Relaxed surfaces of Na2Sr3NdSi5Zn4Cu (P63mc)

Miller indices refer to the conventional cell with roughly a = 4.3 Å, c = 44.9 Å. A slab's termination, or an adsorbate's site, needn't be the most stable one. Unless it was free, the lattice is the bulk crystal's, which may come from another functional.

A (0001) slab (2 Cu, 4 Na, 2 Nd, 10 Si, 6 Sr and 8 Zn atoms), relaxed in r2SCAN+rVV10 with the first 24 atoms held:
32
Lattice="4.2609 0 0 -2.1305 3.6901 0 0 0 58.7292" pbc="T T F"
Si 0 0 13.888
Zn 0 2.46 13.89
Sr 2.13 1.23 16.139
Zn 0 0 18.389
Si 0 2.46 18.37
Sr 2.13 1.23 20.641
Si 0 0 22.849
Cu 0 2.46 22.827
Nd 2.13 1.23 24.664
Zn 0 0 26.717
Si 0 2.46 26.767
Na 2.13 1.23 28.484
Na 0 2.46 30.245
Zn 0 0 31.889
Si 2.13 1.23 31.912
Sr 0 2.46 34.142
Si 0 0 36.373
Zn 2.13 1.23 36.375
Sr 0 2.46 38.624
Zn 0 0 40.875
Si 2.13 1.23 40.855
Sr 0 2.46 43.126
Si 0 0 45.335
Cu 2.13 1.23 45.313
Na 2.13 1.23 7.71
Zn 0 0 9.408
Si 0 2.46 9.428
Sr 2.13 1.23 11.658
Nd 0 2.46 47.14
Zn 0 0 49.188
Si 2.13 1.23 49.223
Na 0 2.46 51.001

A (11-20) slab (10 Cu, 20 Na, 10 Nd, 50 Si, 30 Sr and 40 Zn atoms), relaxed in r2SCAN+rVV10 with the first 32 atoms held:
160
Lattice="7.3802 0 0 0 44.9708 0 0 0 24.0419" pbc="T T F"
Na 2.46 0.013 12.021
Zn 0 1.657 12.021
Si 4.92 1.679 12.021
Sr 2.46 3.909 12.021
Si 0 6.141 12.021
Zn 4.92 6.143 12.021
Sr 2.46 8.392 12.021
Zn 0 10.642 12.021
Si 4.92 10.623 12.021
Sr 2.46 12.894 12.021
Si 0 15.102 12.021
Cu 4.92 15.08 12.021
Nd 2.46 16.917 12.021
Zn 0 18.97 12.021
Si 4.92 19.02 12.021
Na 2.46 20.737 12.021
Na 4.92 22.498 12.021
Zn 0 24.142 12.021
Si 2.46 24.165 12.021
Sr 4.92 26.394 12.021
Si 0 28.626 12.021
Zn 2.46 28.628 12.021
Sr 4.92 30.877 12.021
Zn 0 33.128 12.021
Si 2.46 33.108 12.021
Sr 4.92 35.379 12.021
Si 0 37.588 12.021
Cu 2.46 37.565 12.021
Nd 4.92 39.402 12.021
Zn 0 41.455 12.021
Si 2.46 41.505 12.021
Na 4.92 43.222 12.021
Zn 6.119 17.254 7.074
Zn 1.261 39.739 7.074
Na 4.952 22.272 7.167
Na 2.428 44.757 7.167
Na 2.089 20.752 7.303
Na 5.292 43.238 7.303
Si 4.774 1.496 7.605
Si 4.619 19.032 7.576
Si 2.607 23.981 7.605
Si 2.761 41.517 7.576
Sr 2.459 3.817 7.703
Si 0.207 6.11 7.678
Sr 2.453 8.389 7.708
Si 4.713 10.658 7.671
Sr 2.437 12.929 7.719
Si 7.376 15.257 7.717
Sr 4.921 26.303 7.703
Si 7.174 28.595 7.678
Sr 4.928 30.875 7.708
Si 2.667 33.143 7.671
Sr 4.944 35.414 7.719
Si 0.004 37.743 7.717
Nd 2.378 17.03 7.908
Nd 5.002 39.515 7.908
Zn 7.045 1.468 8.023
Zn 5.291 6.124 8.035
Zn 6.999 10.659 8.049
Zn 0.335 23.953 8.023
Zn 2.089 28.609 8.035
Zn 0.381 33.144 8.049
Cu 5.052 15.143 8.073
Cu 2.328 37.628 8.073
Na 6.17 20.653 9.572
Na 1.21 43.139 9.572
Zn 3.748 1.545 9.824
Si 1.277 1.557 9.81
Si 3.642 6.106 9.844
Si 1.268 10.667 9.846
Zn 3.632 24.03 9.824
Si 6.103 24.042 9.81
Si 3.738 28.592 9.844
Si 6.112 33.153 9.846
Sr 6.163 3.828 9.881
Zn 1.163 6.12 9.872
Sr 6.15 8.386 9.924
Zn 3.754 10.657 9.874
Sr 6.103 12.971 9.898
Cu 1.151 15.13 9.91
Si 3.574 15.1 9.876
Si 1.263 18.987 9.889
Zn 3.7 19.032 9.875
Sr 1.217 26.313 9.881
Zn 6.217 28.605 9.872
Sr 1.23 30.871 9.924
Zn 3.626 33.142 9.874
Sr 1.277 35.457 9.898
Si 3.806 37.586 9.876
Cu 6.229 37.616 9.91
Zn 3.68 41.517 9.875
Si 6.117 41.473 9.889
Nd 6.163 17.068 10.018
Na 1.345 22.272 9.966
Nd 1.218 39.554 10.018
Na 6.035 44.758 9.966
Nd 6.163 17.068 14.024
Nd 1.218 39.554 14.024
Sr 6.15 8.386 14.117
Sr 6.103 12.971 14.144
Cu 1.151 15.13 14.132
Na 1.345 22.272 14.076
Sr 1.23 30.871 14.117
Sr 1.277 35.457 14.144
Cu 6.229 37.616 14.132
Na 6.035 44.758 14.076
Zn 3.748 1.545 14.218
Si 1.277 1.557 14.231
Sr 6.163 3.828 14.16
Zn 1.163 6.12 14.169
Si 3.642 6.106 14.198
Si 1.268 10.667 14.196
Zn 3.754 10.657 14.168
Si 3.574 15.1 14.165
Si 1.263 18.987 14.153
Zn 3.7 19.032 14.167
Zn 3.632 24.03 14.218
Si 6.103 24.042 14.231
Sr 1.217 26.313 14.16
Si 3.738 28.592 14.198
Zn 6.217 28.605 14.169
Zn 3.626 33.142 14.168
Si 6.112 33.153 14.196
Si 3.806 37.586 14.165
Zn 3.68 41.517 14.167
Si 6.117 41.473 14.153
Na 6.17 20.653 14.47
Na 1.21 43.139 14.47
Zn 7.045 1.468 16.018
Zn 5.291 6.124 16.007
Zn 6.999 10.659 15.992
Cu 5.052 15.143 15.969
Zn 0.335 23.953 16.018
Zn 2.089 28.609 16.007
Zn 0.381 33.144 15.992
Cu 2.328 37.628 15.969
Nd 2.378 17.03 16.134
Nd 5.002 39.515 16.134
Sr 2.459 3.817 16.339
Sr 2.453 8.389 16.334
Sr 2.437 12.929 16.322
Si 7.376 15.257 16.325
Sr 4.921 26.303 16.339
Sr 4.928 30.875 16.334
Sr 4.944 35.414 16.322
Si 0.004 37.743 16.325
Si 4.774 1.496 16.437
Si 0.207 6.11 16.364
Si 4.713 10.658 16.371
Si 2.607 23.981 16.437
Si 7.174 28.595 16.364
Si 2.667 33.143 16.371
Si 4.619 19.032 16.465
Si 2.761 41.517 16.465
Na 2.089 20.752 16.738
Na 5.292 43.238 16.738
Na 4.952 22.272 16.874
Na 2.428 44.757 16.874
Zn 6.119 17.254 16.967
Zn 1.261 39.739 16.967

A (10-18) slab (8 Cu, 16 Na, 8 Nd, 40 Si, 24 Sr and 32 Zn atoms), relaxed in r2SCAN+rVV10 with the first 48 atoms held:
128
Lattice="4.2609 0 0 0 53.7944 0 0 0 28.8657" pbc="T T F"
Zn 2.13 51.505 12.13
Sr 0 0.265 12.336
Zn 2.13 2.822 12.543
Zn 2.13 29.719 12.543
Sr 0 32.276 12.75
Si 0 45.748 12.766
Na 0 14.635 12.941
Cu 2.13 34.779 12.922
Si 2.13 12.525 13.027
Sr 2.13 48.287 12.961
Si 0 23.931 13.157
Si 0 50.828 13.157
Sr 2.13 26.487 13.364
Si 0 29.028 13.561
Zn 2.13 18.157 13.782
Zn 2.13 45.054 13.782
Cu 0 7.207 13.95
Nd 2.13 9.417 13.93
Na 0 43.005 13.908
Zn 0 11.808 14.028
Sr 0 20.715 13.989
Zn 0 38.705 14.028
Na 2.13 40.858 13.969
Zn 2.13 23.258 14.187
Si 2.13 1.455 14.589
Sr 0 4.029 14.807
Si 0 17.501 14.822
Na 2.13 15.433 14.936
Si 2.13 6.55 14.99
Si 2.13 33.447 14.99
Nd 0 35.639 14.958
Si 2.13 38.072 15.084
Zn 0 49.48 15.215
Sr 2.13 52.035 15.421
Zn 0 0.797 15.628
Zn 0 27.694 15.628
Sr 2.13 30.251 15.835
Si 2.13 43.723 15.851
Na 2.13 12.61 16.026
Cu 0 32.754 16.006
Sr 0 46.262 16.046
Si 0 10.5 16.112
Si 2.13 21.906 16.242
Si 2.13 48.803 16.242
Sr 0 24.462 16.449
Si 2.13 27.003 16.645
Zn 0 16.132 16.866
Zn 0 43.029 16.866
Cu 0 11.019 8.097
Nd 2.13 13.242 8.088
Zn 0 42.593 8.103
Sr 0 7.893 8.456
Si 2.13 5.566 8.59
Na 2.13 45.159 8.746
Si 2.13 10.471 8.833
Si 2.13 42.015 8.751
Nd 0 39.535 8.866
Si 2.13 37.545 9.035
Sr 2.13 2.368 9.287
Zn 0 53.447 9.27
Zn 0 4.837 9.46
Na 2.13 16.834 9.462
Zn 0 31.655 9.683
Sr 2.13 34.385 9.73
Si 0 14.512 9.808
Sr 0 50.141 9.764
Cu 0 36.761 9.874
Si 2.13 47.811 9.861
Si 2.13 52.805 9.987
Sr 0 28.359 10.114
Si 2.13 26.027 10.215
Si 2.13 31.019 10.384
Zn 0 46.97 10.636
Cu 2.13 9.123 10.824
Zn 0 20.119 10.855
Sr 2.13 22.84 10.93
Zn 2.13 40.745 10.91
Na 0 43.279 10.939
Nd 0 11.443 10.952
Zn 2.13 13.904 10.994
Zn 0 25.299 11.079
Si 0 3.406 11.503
Si 2.13 19.43 11.551
Sr 2.13 6.025 11.737
Na 0 17.296 11.787
Si 0 8.564 11.895
Si 0 35.439 11.913
Nd 2.13 37.676 11.96
Si 0 40.166 11.984
Nd 0 7.578 16.779
Na 2.13 40.923 16.824
Sr 2.13 18.681 17.055
Zn 2.13 36.665 17.077
Zn 2.13 9.777 17.244
Cu 2.13 5.522 17.284
Zn 0 21.302 17.331
Na 0 38.784 17.507
Si 0 53.314 17.78
Si 2.13 15.416 17.902
Sr 2.13 2.234 17.991
Si 0 4.63 17.999
Nd 2.13 33.706 18.02
Na 0 13.116 18.064
Si 0 31.361 18.086
Si 0 35.868 18.095
Zn 2.13 47.372 18.335
Sr 0 49.862 18.458
Zn 2.13 52.678 18.49
Zn 2.13 25.64 18.723
Sr 0 28.161 18.841
Cu 2.13 30.87 18.773
Si 0 41.628 18.926
Si 2.13 7.819 18.966
Sr 2.13 44.224 19.249
Si 0 46.625 19.189
Si 0 19.871 19.412
Zn 0 6.585 19.479
Si 0 24.896 19.585
Zn 2.13 40.751 19.636
Sr 2.13 22.562 19.724
Na 0 10.121 19.854
Zn 2.13 13.933 19.966
Na 2.13 37.233 20.007
Sr 0 16.442 20.111
Zn 2.13 19.22 20.127
Si 0 13.253 20.934
Na 0 39.981 21.481
Na 2.13 12.552 22.671

A (10-19) slab (8 Cu, 16 Na, 8 Nd, 40 Si, 24 Sr and 32 Zn atoms), relaxed in r2SCAN+rVV10 with the first 50 atoms held:
128
Lattice="4.2609 0 0 2.1305 55.9046 0 0 0 27.5108" pbc="T T F"
Zn 2.13 20.072 11.718
Si 4.261 30.465 11.748
Cu 2.13 53.421 11.881
Si 4.261 14.259 12.012
Nd 4.261 55.629 11.982
Sr 4.261 22.614 12.066
Zn 4.261 2.107 12.213
Si 4.261 47.643 12.201
Zn 2.13 8.46 12.317
Sr 2.13 16.8 12.36
Cu 2.13 25.103 12.375
Zn 2.13 41.848 12.508
Sr 2.13 50.201 12.561
Sr 4.261 11.002 12.666
Si 4.261 19.326 12.696
Si 4.261 36.065 12.825
Sr 4.261 44.387 12.855
Si 4.261 52.708 12.883
Zn 2.13 13.53 13.003
Sr 2.13 38.589 13.16
Zn 2.13 46.928 13.202
Na 2.13 5.676 13.319
Si 4.261 7.747 13.32
Si 4.261 41.115 13.496
Zn 4.261 28.963 13.697
Na 2.13 31.115 13.757
Na 4.261 33.263 13.814
Zn 2.13 35.316 13.801
Si 4.261 0.686 14.221
Na 2.13 2.798 14.252
Si 2.13 23.66 14.368
Nd 4.261 25.85 14.456
Zn 4.261 17.88 14.686
Si 2.13 28.273 14.716
Cu 4.261 51.229 14.849
Si 2.13 12.067 14.981
Sr 2.13 20.422 15.035
Nd 2.13 53.437 14.951
Si 2.13 45.451 15.17
Zn 4.261 55.819 15.181
Zn 4.261 6.268 15.285
Sr 4.261 14.608 15.328
Cu 4.261 22.911 15.344
Zn 4.261 39.656 15.477
Sr 4.261 48.009 15.529
Sr 2.13 8.81 15.634
Si 2.13 17.134 15.664
Si 2.13 33.873 15.793
Sr 2.13 42.195 15.823
Si 2.13 50.516 15.852
Na 2.13 5.485 6.43
Zn 4.261 33.155 8.017
Si 4.261 4.831 8.193
Si 2.13 28.065 8.647
Nd 4.261 30.058 8.594
Si 2.13 32.54 8.635
Na 2.13 35.683 8.811
Zn 4.261 22.161 8.97
Cu 4.261 55.399 9.137
Nd 4.261 1.936 9.209
Zn 2.13 4.309 9.163
Si 2.13 16.522 9.189
Sr 4.261 18.852 9.215
Sr 2.13 24.875 9.162
Na 4.261 7.657 9.336
Cu 4.261 27.235 9.438
Si 2.13 49.909 9.389
Sr 4.261 52.269 9.437
Zn 4.261 10.568 9.571
Si 2.13 21.486 9.634
Sr 2.13 13.317 9.756
Zn 4.261 43.95 9.759
Sr 2.13 46.677 9.932
Si 2.13 54.894 9.867
Zn 4.261 15.749 10.015
Si 2.13 38.285 10.038
Sr 4.261 40.62 10.074
Zn 4.261 49.137 10.208
Si 2.13 9.949 10.251
Si 2.13 43.271 10.437
Zn 2.13 31.132 10.707
Zn 4.261 37.405 10.766
Na 4.261 33.671 10.878
Si 2.13 2.853 11.219
Na 4.261 5.108 11.193
Si 4.261 25.804 11.401
Nd 2.13 28.026 11.576
Zn 4.261 11.42 16.033
Sr 4.261 36.4 16.108
Zn 4.261 44.789 16.204
Na 4.261 3.37 16.327
Si 2.13 5.549 16.296
Si 2.13 38.994 16.498
Zn 2.13 26.763 16.629
Na 2.13 31.047 16.623
Zn 4.261 33.178 16.816
Na 4.261 28.859 17.174
Si 4.261 54.357 17.158
Si 4.261 21.413 17.342
Nd 2.13 23.757 17.408
Si 4.261 25.912 17.602
Zn 2.13 15.682 17.669
Na 4.261 0.664 17.911
Sr 4.261 18.186 17.923
Cu 2.13 49.105 17.868
Nd 4.261 51.317 17.871
Si 4.261 9.911 18.049
Cu 2.13 20.885 18.002
Zn 2.13 53.595 17.976
Zn 2.13 4.019 18.308
Si 4.261 43.327 18.251
Sr 2.13 12.571 18.497
Si 4.261 14.901 18.488
Zn 2.13 37.397 18.461
Sr 4.261 6.511 18.56
Sr 2.13 45.992 18.569
Si 4.261 48.426 18.569
Zn 2.13 9.239 18.732
Si 4.261 31.631 18.768
Sr 4.261 39.875 18.751
Zn 2.13 42.657 18.931
Sr 2.13 34.208 19.232
Si 4.261 3.385 19.276
Si 4.261 36.596 19.266
Zn 2.13 30.718 19.421
Na 2.13 27.173 19.584
Na 2.13 2.393 20.881
Na 4.261 29.836 21.216

A (1 0 -1 10) slab (8 Cu, 16 Na, 8 Nd, 40 Si, 24 Sr and 32 Zn atoms), relaxed in r2SCAN+rVV10 with the first 56 atoms held:
128
Lattice="4.2609 0 0 0 58.1725 0 0 0 26.3906" pbc="T T F"
Si 2.13 46.206 11.024
Zn 0 51.998 11.002
Si 2.13 57.802 10.991
Nd 2.13 7.616 11.18
Sr 0 2.165 11.481
Zn 0 9.983 11.532
Zn 2.13 39.069 11.532
Sr 0 48.711 11.487
Sr 2.13 54.517 11.478
Na 0 41.216 11.702
Si 2.13 4.653 11.931
Si 0 33.739 11.931
Na 2.13 43.358 11.868
Zn 2.13 16.322 11.96
Si 0 22.13 11.952
Zn 2.13 27.95 11.955
Zn 0 45.409 11.96
Si 2.13 51.216 11.952
Zn 0 57.037 11.955
Nd 2.13 35.922 12.131
Sr 0 18.844 12.438
Sr 2.13 24.65 12.429
Sr 0 30.471 12.432
Si 0 38.328 12.514
Na 2.13 13.491 12.819
Si 0 15.56 12.925
Zn 2.13 21.351 12.904
Si 0 27.155 12.893
Cu 2.13 32.942 12.868
Si 0 8.461 13.465
Na 2.13 10.569 13.603
Cu 2.13 3.075 13.819
Si 0 55.461 13.844
Si 0 43.866 13.876
Zn 2.13 49.657 13.855
Nd 0 5.275 14.033
Sr 2.13 46.37 14.34
Sr 0 52.176 14.331
Sr 2.13 57.997 14.334
Zn 2.13 7.642 14.384
Zn 0 36.729 14.384
Na 2.13 38.875 14.554
Na 0 41.017 14.721
Si 0 2.312 14.784
Zn 0 13.982 14.813
Si 2.13 19.789 14.804
Zn 0 25.61 14.807
Si 2.13 31.398 14.784
Zn 2.13 43.068 14.813
Si 0 48.875 14.804
Zn 2.13 54.696 14.807
Nd 0 33.581 14.984
Sr 2.13 16.503 15.291
Sr 0 22.309 15.281
Sr 2.13 28.13 15.285
Si 2.13 35.987 15.367
Na 2.13 13.618 5.91
Na 2.13 42.669 7.261
Si 0 12.894 7.644
Si 0 2.038 8.299
Cu 2.13 7.528 8.319
Si 0 48.495 8.343
Sr 2.13 4.383 8.428
Zn 2.13 54.22 8.361
Nd 0 9.952 8.522
Sr 2.13 50.868 8.504
Zn 2.13 12.324 8.589
Sr 0 56.949 8.678
Na 0 15.67 8.912
Zn 0 41.572 8.88
Na 0 45.363 8.908
Si 0 6.977 9.019
Zn 2.13 47.66 9.04
Si 0 53.511 9.002
Zn 2.13 1.223 9.079
Si 2.13 24.533 9.247
Si 2.13 36.18 9.229
Zn 0 18.564 9.325
Zn 0 30.179 9.311
Nd 0 38.273 9.331
Sr 0 26.862 9.396
Sr 2.13 21.301 9.65
Sr 2.13 32.917 9.641
Si 2.13 40.622 9.579
Si 2.13 29.48 9.94
Si 2.13 17.91 9.97
Zn 0 23.719 10.03
Cu 0 35.299 9.982
Si 2.13 10.776 10.575
Na 0 13.036 10.655
Cu 0 5.345 10.87
Na 0 11.034 15.709
Si 2.13 24.856 15.748
Si 2.13 13.214 15.786
Zn 0 19.089 15.821
Cu 0 30.634 15.785
Si 2.13 6.083 16.286
Cu 0 0.798 16.726
Zn 0 47.264 16.732
Nd 2.13 3.009 16.842
Si 2.13 41.507 16.782
Si 2.13 53.176 16.806
Zn 0 5.277 17.062
Sr 2.13 49.719 17.126
Na 0 8.251 17.162
Sr 0 55.821 17.247
Zn 2.13 34.45 17.256
Sr 0 44.074 17.35
Si 2.13 0.087 17.389
Na 0 36.68 17.473
Zn 0 40.675 17.478
Si 2.13 46.445 17.508
Zn 0 52.465 17.451
Si 0 29.036 17.643
Zn 2.13 11.586 17.72
Zn 2.13 23.291 17.666
Si 0 17.49 17.762
Nd 2.13 31.443 17.894
Si 0 33.511 18.013
Sr 0 14.063 18.096
Sr 0 25.789 18.063
Sr 2.13 20.134 18.336
Cu 2.13 28.492 18.288
Zn 2.13 16.786 18.408
Si 0 22.469 18.444
Si 0 10.905 18.655
Na 2.13 39.389 18.992
Na 2.13 9.846 20.218

A (1 0 -1 11) slab (8 Cu, 16 Na, 8 Nd, 40 Si, 24 Sr and 32 Zn atoms), relaxed in r2SCAN+rVV10 with the first 59 atoms held:
128
Lattice="4.2609 0 0 2.1305 60.5805 0 0 0 25.8986" pbc="T T F"
Zn 2.13 27.064 11.041
Si 2.13 45.344 10.971
Sr 4.261 17.945 11.095
Zn 2.13 38.191 11.142
Na 2.13 12.58 11.224
Zn 4.261 51.13 11.222
Si 4.261 32.847 11.29
Si 4.261 14.642 11.427
Sr 2.13 23.745 11.36
Na 4.261 40.327 11.413
Si 2.13 56.928 11.485
Si 4.261 7.526 11.633
Sr 4.261 29.56 11.637
Nd 2.13 35.019 11.593
Sr 4.261 47.823 11.552
Cu 2.13 2.129 11.732
Zn 2.13 20.428 11.679
Na 2.13 42.459 11.681
Sr 2.13 53.623 11.816
Na 2.13 9.624 11.87
Si 4.261 26.226 11.941
Zn 4.261 44.503 11.869
Nd 4.261 4.316 12.05
Si 4.261 37.404 12.089
Si 2.13 50.304 12.134
Sr 4.261 59.438 12.093
Cu 2.13 32.007 12.189
Zn 4.261 56.118 12.411
Zn 2.13 6.664 12.512
Si 4.261 1.321 12.66
Zn 4.261 12.976 13.239
Si 2.13 18.778 13.504
Si 4.261 42.871 13.71
Sr 2.13 15.473 13.835
Zn 4.261 24.592 13.781
Zn 4.261 35.718 13.882
Na 4.261 10.108 13.963
Si 2.13 30.375 14.03
Zn 2.13 48.657 13.962
Sr 4.261 21.273 14.099
Si 2.13 12.169 14.167
Na 2.13 37.854 14.153
Si 4.261 54.455 14.224
Nd 4.261 32.546 14.332
Sr 2.13 45.351 14.291
Si 2.13 5.053 14.372
Zn 4.261 17.955 14.418
Sr 2.13 27.087 14.376
Na 4.261 39.986 14.42
Cu 2.13 60.237 14.471
Na 4.261 7.152 14.609
Zn 2.13 42.03 14.608
Sr 4.261 51.151 14.555
Si 2.13 23.753 14.681
Nd 2.13 1.844 14.789
Si 2.13 34.931 14.828
Sr 2.13 56.965 14.833
Cu 4.261 29.534 14.928
Si 4.261 47.832 14.873
Na 2.13 41.988 7.049
Na 4.261 10.369 7.067
Zn 4.261 17.58 7.892
Si 2.13 23.735 8.179
Na 4.261 14.595 8.442
Sr 2.13 20.478 8.422
Sr 4.261 26.062 8.437
Si 4.261 47.763 8.401
Zn 4.261 29.395 8.503
Si 2.13 17.046 8.591
Zn 4.261 40.817 8.614
Si 2.13 35.41 8.706
Sr 2.13 50.123 8.672
Zn 2.13 53.479 8.69
Na 4.261 44.607 8.818
Si 2.13 9.896 8.902
Zn 4.261 22.882 8.919
Nd 4.261 37.499 8.907
Si 4.261 59.471 8.911
Sr 2.13 32.129 8.966
Si 2.13 28.67 9.097
Zn 2.13 46.893 9.061
Sr 4.261 56.194 9.135
Sr 4.261 1.237 9.189
Cu 4.261 4.393 9.19
Si 2.13 39.835 9.266
Si 4.261 52.741 9.298
Cu 4.261 34.495 9.416
Nd 2.13 6.832 9.513
Zn 2.13 58.62 9.651
Zn 4.261 9.2 9.753
Si 2.13 3.824 9.868
Zn 2.13 15.433 10.508
Si 4.261 21.169 10.735
Zn 2.13 53.695 15.185
Zn 4.261 4.238 15.257
Si 4.261 59.439 15.404
Zn 2.13 10.406 15.991
Si 4.261 16.316 16.338
Sr 4.261 12.862 16.531
Zn 2.13 22.12 16.539
Si 2.13 40.381 16.503
Zn 2.13 33.305 16.644
Zn 4.261 46.138 16.726
Si 4.261 9.595 16.831
Si 4.261 27.875 16.753
Zn 2.13 15.563 16.953
Sr 2.13 18.923 17.011
Sr 4.261 24.604 17.038
Na 4.261 35.522 16.966
Si 4.261 2.697 17.144
Nd 2.13 30.268 17.117
Si 2.13 52.064 17.087
Zn 4.261 39.517 17.159
Sr 4.261 42.92 17.188
Sr 2.13 48.579 17.231
Si 4.261 21.267 17.271
Cu 4.261 57.886 17.283
Na 2.13 5.008 17.391
Cu 2.13 27.303 17.381
Si 4.261 32.333 17.355
Si 2.13 45.285 17.461
Nd 2.13 60.115 17.463
Zn 4.261 51.326 17.694
Sr 4.261 54.701 17.653
Zn 2.13 1.899 17.839
Si 2.13 57.162 17.907
Na 2.13 8.971 18.613
Na 2.13 38.16 18.61

A (11-22) slab (10 Cu, 20 Na, 10 Nd, 50 Si, 30 Sr and 40 Zn atoms), relaxed in r2SCAN+rVV10 with the first 58 atoms held:
160
Lattice="7.3802 0 0 0 45.1722 0 0 0 25.9125" pbc="T T F"
Sr 2.46 3.088 11.154
Sr 1.23 25.674 11.154
Si 0 5.309 11.365
Zn 4.92 5.312 11.365
Si 3.69 27.896 11.365
Zn 6.15 27.898 11.365
Sr 2.46 7.55 11.577
Sr 1.23 30.137 11.577
Zn 0 9.791 11.79
Si 4.92 9.772 11.788
Zn 3.69 32.377 11.79
Si 6.15 32.358 11.788
Sr 2.46 12.032 12.002
Sr 1.23 34.618 12.002
Si 0 14.231 12.21
Cu 4.92 14.209 12.208
Si 3.69 36.817 12.21
Cu 6.15 36.795 12.208
Nd 2.46 16.037 12.381
Nd 1.23 38.624 12.381
Zn 0 18.081 12.575
Si 4.92 18.131 12.58
Zn 3.69 40.667 12.575
Si 6.15 40.717 12.58
Na 2.46 19.84 12.742
Na 1.23 42.426 12.742
Na 4.92 21.594 12.908
Na 6.15 44.18 12.908
Zn 3.69 0.644 13.063
Si 1.23 0.667 13.065
Zn 0 23.231 13.063
Si 2.46 23.253 13.065
Sr 6.15 2.887 13.275
Sr 4.92 25.473 13.275
Zn 1.23 5.111 13.486
Si 3.69 5.108 13.486
Si 0 27.695 13.486
Zn 2.46 27.697 13.486
Sr 6.15 7.349 13.698
Sr 4.92 29.936 13.698
Si 1.23 9.571 13.909
Zn 3.69 9.59 13.911
Zn 0 32.176 13.911
Si 2.46 32.157 13.909
Sr 6.15 11.831 14.123
Sr 4.92 34.417 14.123
Cu 1.23 14.008 14.329
Si 3.69 14.03 14.331
Si 0 36.616 14.331
Cu 2.46 36.594 14.329
Nd 6.15 15.836 14.502
Nd 4.92 38.423 14.502
Si 1.23 17.93 14.701
Zn 3.69 17.88 14.696
Zn 0 40.466 14.696
Si 2.46 40.516 14.701
Na 6.15 19.639 14.863
Na 4.92 42.226 14.863
Zn 6.051 16.798 7.509
Zn 5.019 39.384 7.509
Sr 2.188 12.503 7.863
Si 7.314 14.755 7.917
Sr 1.502 35.089 7.863
Si 3.757 37.341 7.917
Si 4.596 18.547 8.136
Na 2.118 20.338 8.06
Na 4.971 21.887 8.102
Si 6.474 41.133 8.136
Na 1.572 42.924 8.06
Na 6.099 44.474 8.102
Cu 5.016 14.56 8.274
Nd 2.363 16.51 8.31
Cu 6.054 37.147 8.274
Nd 1.327 39.096 8.31
Si 1.084 0.937 8.655
Si 2.606 23.523 8.655
Sr 6.154 3.234 8.973
Sr 4.917 25.82 8.973
Zn 3.353 0.887 9.069
Zn 0.337 23.473 9.069
Si 3.901 5.533 9.191
Si 7.169 28.119 9.191
Sr 6.157 7.752 9.402
Sr 4.913 30.338 9.402
Zn 1.588 5.49 9.49
Zn 2.102 28.076 9.49
Si 1.097 10.061 9.588
Si 2.593 32.647 9.588
Zn 3.431 9.989 9.889
Sr 6.134 12.247 9.896
Zn 0.259 32.575 9.889
Sr 4.936 34.833 9.896
Si 3.584 14.377 10.074
Cu 1.139 14.457 10.113
Si 0.106 36.963 10.074
Cu 2.551 37.043 10.113
Na 6.175 19.973 10.278
Na 4.895 42.559 10.278
Nd 6.154 16.34 10.448
Zn 3.711 18.327 10.428
Nd 4.916 38.926 10.448
Zn 7.359 40.913 10.428
Si 1.272 18.278 10.477
Si 2.418 40.865 10.477
Si 4.965 0.779 10.846
Na 1.333 21.604 10.846
Si 6.105 23.365 10.846
Na 2.357 44.19 10.846
Zn 0.061 0.77 10.873
Zn 3.629 23.356 10.873
Na 1.381 21.209 14.99
Na 2.309 43.795 14.99
Zn 0.04 0.388 15.238
Si 4.93 0.402 15.235
Zn 3.651 22.974 15.238
Si 6.14 22.989 15.235
Sr 2.558 7.115 15.468
Sr 1.132 29.701 15.468
Sr 2.375 2.788 15.557
Zn 4.896 4.902 15.631
Si 7.354 4.96 15.647
Sr 1.315 25.374 15.557
Si 3.716 27.546 15.647
Zn 6.174 27.488 15.631
Si 4.981 9.42 16.031
Si 6.089 32.006 16.031
Zn 0.071 9.139 16.151
Cu 5.194 13.769 16.169
Zn 3.619 31.725 16.151
Cu 5.876 36.355 16.169
Sr 2.356 11.655 16.297
Sr 1.334 34.242 16.297
Si 0.13 14.02 16.468
Nd 2.519 15.697 16.497
Si 3.56 36.606 16.468
Nd 1.171 38.283 16.497
Zn 7.107 17.599 16.648
Zn 3.963 40.185 16.648
Si 4.763 17.768 16.882
Si 6.307 40.354 16.882
Zn 3.302 0.189 17.009
Zn 0.388 22.775 17.009
Si 1.028 0.118 17.448
Si 2.662 22.705 17.448
Na 2.321 19.512 17.489
Na 5.11 20.997 17.535
Na 1.369 42.098 17.489
Na 5.96 43.583 17.535
Sr 6.154 2.495 17.561
Sr 4.917 25.081 17.561
Si 3.816 4.636 17.746
Zn 1.614 5.621 17.722
Zn 3.344 8.972 17.713
Si 7.254 27.222 17.746
Zn 2.077 28.207 17.722
Zn 0.346 31.559 17.713
Sr 5.898 6.93 18.061
Sr 5.172 29.516 18.061
Si 1.22 8.198 18.195
Si 2.47 30.784 18.195
